Relaxed structures: Fm-3m NaBr(100) on P42/mnm SnO2(110)

5 cells of NaBr(100) on 4 of SnO2(110), with [031] along [1-12]; the film is strained by +2.1% and −2.7% in the plane and +0.4% along its normal. The learned potential PET-MAD placed the film on the substrate, for up to three pairs of terminations. DFT then relaxed up to 6 Å on each side of the interface, with the rest of the substrate held and the rest of the film rigid, and the same atoms of each slab alone.

The interface (35 Br, 35 Na, 96 O and 48 Sn atoms), relaxed in r2SCAN+rVV10:
214
Lattice="6.4097 6.7203 0 -6.4097 6.7203 0 0 0 53.76" pbc="T T F"
O -0.001 0 7.055
O -3.206 6.721 7.055
O -0.001 6.721 7.055
O 3.204 6.721 7.055
O -1.602 2.111 8.228
O 1.602 2.111 8.228
O -1.603 4.6 8.225
O 1.602 4.6 8.225
Sn -4.808 6.716 8.22
Sn -1.603 6.716 8.22
Sn 1.602 6.716 8.22
Sn 4.807 6.716 8.22
O -1.602 8.831 8.228
O 1.602 8.831 8.228
O -1.603 11.32 8.225
O 1.602 11.32 8.225
Sn -0.001 3.356 8.491
Sn -3.206 10.076 8.491
Sn -0.001 10.076 8.491
Sn 3.204 10.076 8.491
O -3.203 6.716 9.668
O 0.001 6.716 9.668
O 3.206 6.716 9.668
O 0.001 13.437 9.668
O -0.001 3.359 10.484
O 3.204 3.359 10.484
O 0 10.08 10.484
O 3.204 10.08 10.484
Sn -3.205 6.718 11.714
Sn 0 6.718 11.714
Sn 3.205 6.718 11.714
Sn 0 13.438 11.714
Sn -1.603 3.358 11.804
Sn 1.602 3.358 11.804
O -4.807 5.403 11.762
O -1.602 5.403 11.762
O 1.602 5.403 11.762
O 4.807 5.403 11.762
O -4.807 8.033 11.761
O -1.602 8.033 11.761
O 1.602 8.033 11.761
O 4.807 8.033 11.761
Sn -1.603 10.078 11.804
Sn 1.602 10.078 11.804
O -3.205 3.36 13.06
O 0 3.36 13.06
O 3.205 3.36 13.06
O 0 10.08 13.06
O 0 0 13.808
O -3.205 6.72 13.808
O 0 6.72 13.808
O 3.205 6.72 13.808
O -1.602 2.054 15.114
O 1.602 2.054 15.114
Sn -3.205 3.36 15.114
Sn 0 3.36 15.114
Sn 3.205 3.36 15.114
O -1.602 4.666 15.114
O 1.602 4.666 15.114
Sn -4.807 6.72 15.114
Sn -1.602 6.72 15.114
Sn 1.602 6.72 15.114
Sn 4.807 6.72 15.114
O -1.602 8.774 15.114
O 1.602 8.774 15.114
Sn 0 10.08 15.114
O -1.602 11.386 15.114
O 1.602 11.386 15.114
O 0 0 16.42
O -3.205 6.72 16.42
O 0 6.72 16.42
O 3.205 6.72 16.42
O -3.205 3.36 17.168
O 0 3.36 17.168
O 3.205 3.36 17.168
O 0 10.08 17.168
Sn 0 0 18.474
Sn -1.602 3.36 18.474
Sn 1.602 3.36 18.474
O -4.807 5.414 18.474
O -1.602 5.414 18.474
O 1.602 5.414 18.474
O 4.807 5.414 18.474
Sn -3.205 6.72 18.474
Sn 0 6.72 18.474
Sn 3.205 6.72 18.474
O -4.807 8.026 18.474
O -1.602 8.026 18.474
O 1.602 8.026 18.474
O 4.807 8.026 18.474
Sn -1.602 10.08 18.474
Sn 1.602 10.08 18.474
O -3.205 3.36 19.78
O 0 3.36 19.78
O 3.205 3.36 19.78
O 0 10.08 19.78
O 0 0 20.529
O -3.205 6.72 20.529
O 0 6.72 20.529
O 3.205 6.72 20.529
O -1.61 2.049 21.827
O 1.601 2.052 21.819
Sn -0.007 3.362 21.841
Sn 3.205 3.361 21.821
O -1.609 4.675 21.829
O 1.6 4.675 21.829
Sn -4.79 6.723 21.785
Sn -1.597 6.721 21.841
Sn 1.597 6.721 21.841
Sn 4.79 6.719 21.785
O -1.599 8.767 21.83
O 1.608 8.767 21.831
Sn 0.007 10.08 21.842
O -1.601 11.39 21.818
O 1.61 11.392 21.826
Sn -3.205 3.361 21.873
O 0 0 23.05
O -3.215 6.696 23.152
O 0 6.721 23.18
O 3.215 6.746 23.151
O 3.206 3.361 23.844
O -3.205 3.361 23.942
O -0.038 3.365 23.874
O 0.038 10.078 23.875
Sn 0.001 0.001 25.007
O 4.856 5.434 25.111
O -4.856 8.009 25.111
Sn 1.609 3.365 25.186
O 1.61 5.446 25.219
Sn 0.001 6.722 25.237
Sn 3.229 6.682 25.194
Sn -3.227 6.762 25.195
O -1.608 7.998 25.218
Sn -1.608 10.079 25.19
Sn -1.592 3.361 25.318
Sn 1.593 10.083 25.32
O -4.841 5.468 25.357
O -1.647 5.46 25.381
O 1.648 7.985 25.379
O 4.843 7.976 25.355
O 0.063 3.422 26.469
O 3.204 3.364 26.451
O -0.062 10.023 26.472
O -3.204 3.361 26.577
Br 3.668 6.149 27.953
Br 0.005 6.721 28.001
Br -3.659 7.298 27.951
Na 1.334 3.989 28.267
Na -1.309 9.453 28.282
Na -2.539 4.786 28.361
Na 2.559 8.662 28.37
Na -6.404 6.724 29.026
Br -1.074 2.587 29.257
Br 1.093 10.864 29.255
Br 1.367 4.069 31.745
Br -1.362 9.383 31.733
Br -2.537 5.431 31.856
Na 3.859 5.406 31.937
Na 0.003 6.725 31.862
Na -3.855 8.046 31.937
Br 2.543 8.021 31.854
Br 0.003 0.004 31.953
Na -1.3 2.743 31.974
Na 1.305 10.71 31.974
Na 0.003 0.006 34.84
Br -1.279 2.694 34.84
Na 1.285 4.038 34.84
Na -2.561 5.382 34.84
Br 3.849 5.382 34.84
Br 0.003 6.726 34.84
Br -3.843 8.07 34.84
Na 2.567 8.07 34.84
Na -1.279 9.414 34.84
Br 1.285 10.758 34.84
Br 0.003 0.006 37.795
Na -1.279 2.694 37.795
Br 1.285 4.038 37.795
Br -2.561 5.382 37.795
Na 3.849 5.382 37.795
Na 0.003 6.726 37.795
Na -3.843 8.07 37.795
Br 2.567 8.07 37.795
Br -1.279 9.414 37.795
Na 1.285 10.758 37.795
Na 0.003 0.006 40.75
Br -1.279 2.694 40.75
Na 1.285 4.038 40.75
Na -2.561 5.382 40.75
Br 3.849 5.382 40.75
Br 0.003 6.726 40.75
Br -3.843 8.07 40.75
Na 2.567 8.07 40.75
Na -1.279 9.414 40.75
Br 1.285 10.758 40.75
Br 0.005 0.007 43.688
Na -1.27 2.699 43.726
Br 1.287 4.039 43.688
Br -2.558 5.383 43.688
Na 3.858 5.387 43.726
Na 0.012 6.731 43.726
Na -3.834 8.075 43.726
Br 2.569 8.071 43.688
Br -1.276 9.415 43.688
Na 1.294 10.764 43.726
Na 0.006 0.007 46.59
Na 1.288 4.039 46.59
Na -2.558 5.383 46.59
Na 2.57 8.071 46.59
Na -1.276 9.415 46.59
Br -1.276 2.694 46.722
Br 3.851 5.382 46.722
Br 0.005 6.726 46.722
Br -3.84 8.07 46.722
Br 1.287 10.758 46.722

The strained slab of Fm-3m NaBr(100) alone (35 Br and 35 Na atoms), relaxed in r2SCAN+rVV10:
70
Lattice="6.4097 6.7203 0 -6.4097 6.7203 0 0 0 32" pbc="T T F"
Br -1.276 2.693 7.075
Br 3.849 5.385 7.079
Br 0.004 6.729 7.078
Br -3.84 8.068 7.076
Br 1.288 10.754 7.092
Na 0.005 0.007 7.212
Na 1.286 4.038 7.21
Na -2.555 5.38 7.21
Na 2.569 8.068 7.215
Na -1.276 9.415 7.213
Br 0.004 0.009 10.106
Na -1.275 2.696 10.065
Br 1.287 4.043 10.1
Br -2.56 5.383 10.104
Na 3.849 5.385 10.065
Na 0.002 6.73 10.06
Na -3.839 8.071 10.06
Br 2.568 8.072 10.11
Br -1.28 9.418 10.108
Na 1.286 10.762 10.059
Na 0.003 0.01 13.043
Br -1.279 2.698 13.043
Na 1.285 4.042 13.043
Na -2.561 5.386 13.043
Br 3.849 5.386 13.043
Br 0.003 6.73 13.043
Br -3.843 8.074 13.043
Na 2.567 8.074 13.043
Na -1.279 9.418 13.043
Br 1.285 10.762 13.043
Br 0.003 0.01 15.998
Na -1.279 2.698 15.998
Br 1.285 4.042 15.998
Br -2.561 5.386 15.998
Na 3.849 5.386 15.998
Na 0.003 6.73 15.998
Na -3.843 8.074 15.998
Br 2.567 8.074 15.998
Br -1.279 9.418 15.998
Na 1.285 10.762 15.998
Na 0.003 0.01 18.953
Br -1.279 2.698 18.953
Na 1.285 4.042 18.953
Na -2.561 5.386 18.953
Br 3.849 5.386 18.953
Br 0.003 6.73 18.953
Br -3.843 8.074 18.953
Na 2.567 8.074 18.953
Na -1.279 9.418 18.953
Br 1.285 10.762 18.953
Br 0.005 0.011 21.891
Na -1.27 2.704 21.928
Br 1.287 4.043 21.891
Br -2.559 5.387 21.891
Na 3.857 5.392 21.928
Na 0.012 6.736 21.928
Na -3.834 8.08 21.928
Br 2.569 8.075 21.891
Br -1.277 9.419 21.891
Na 1.294 10.768 21.928
Na 0.006 0.011 24.792
Na 1.288 4.043 24.792
Na -2.558 5.387 24.792
Na 2.57 8.076 24.792
Na -1.276 9.42 24.792
Br -1.277 2.698 24.925
Br 3.851 5.386 24.925
Br 0.005 6.73 24.925
Br -3.84 8.074 24.925
Br 1.287 10.762 24.925
